Relaxed point defects in SrBiSn2 (R-3m)

Each is one defect in a periodic cell, named by the atoms that it adds and removes. Nearby atoms may have rearranged, and its site needn't be the most stable one. Unless it was free, the lattice is the bulk crystal's, which may come from another functional.

One Bi vacancy (Bi11Sn24Sr12), relaxed in r2SCAN:
47
Lattice="-7.1141 -4.1074 8.4731 0 8.2147 8.4731 -7.1141 4.1074 -8.4731" pbc="T T T"
Sn -5.05 2.966 -5.72
Sn -9.144 2.878 -5.568
Sn -7.116 6.448 -5.647
Sr -7.116 4.126 -2.94
Sr -14.203 0 0
Sr -7.139 0 0
Bi -3.557 0 0
Bi -5.33 3.027 0.009
Bi -1.784 3.027 0.009
Bi -12.408 3.076 -0.015
Bi -8.934 3.076 -0.015
Sr -3.557 6.119 -0.015
Bi -7.114 6.161 0
Sn -9.178 -1.142 2.753
Sn -7.112 2.34 2.826
Sn -12.705 4.968 2.832
Sn -8.637 4.968 2.832
Sn -5.601 4.966 2.812
Sn -1.513 4.966 2.812
Sn -10.671 8.486 2.843
Sn -3.557 8.549 2.784
Sn -5.085 -1.229 2.905
Sr -10.671 2.071 2.948
Sr -7.112 8.196 2.94
Sr -3.557 2.016 3.019
Sr -7.112 0.018 5.533
Sr -10.671 6.144 5.525
Sr -3.557 6.199 5.454
Sn -10.671 -0.272 5.63
Sn -12.705 3.247 5.642
Sn -8.637 3.247 5.642
Sn -7.112 5.875 5.647
Sn -5.085 9.444 5.568
Sn -3.557 -0.334 5.689
Sn -5.601 3.249 5.661
Sn -1.513 3.249 5.661
Sn -9.178 9.356 5.72
Bi -7.114 2.054 8.473
Sr -3.557 2.096 8.488
Bi -12.408 5.139 8.488
Bi -8.934 5.139 8.488
Bi -5.33 5.187 8.464
Bi -1.784 5.187 8.464
Sr -7.116 4.089 11.413
Sn -9.144 5.337 14.041
Sn -7.116 1.767 14.12
Sn -5.05 5.249 14.193
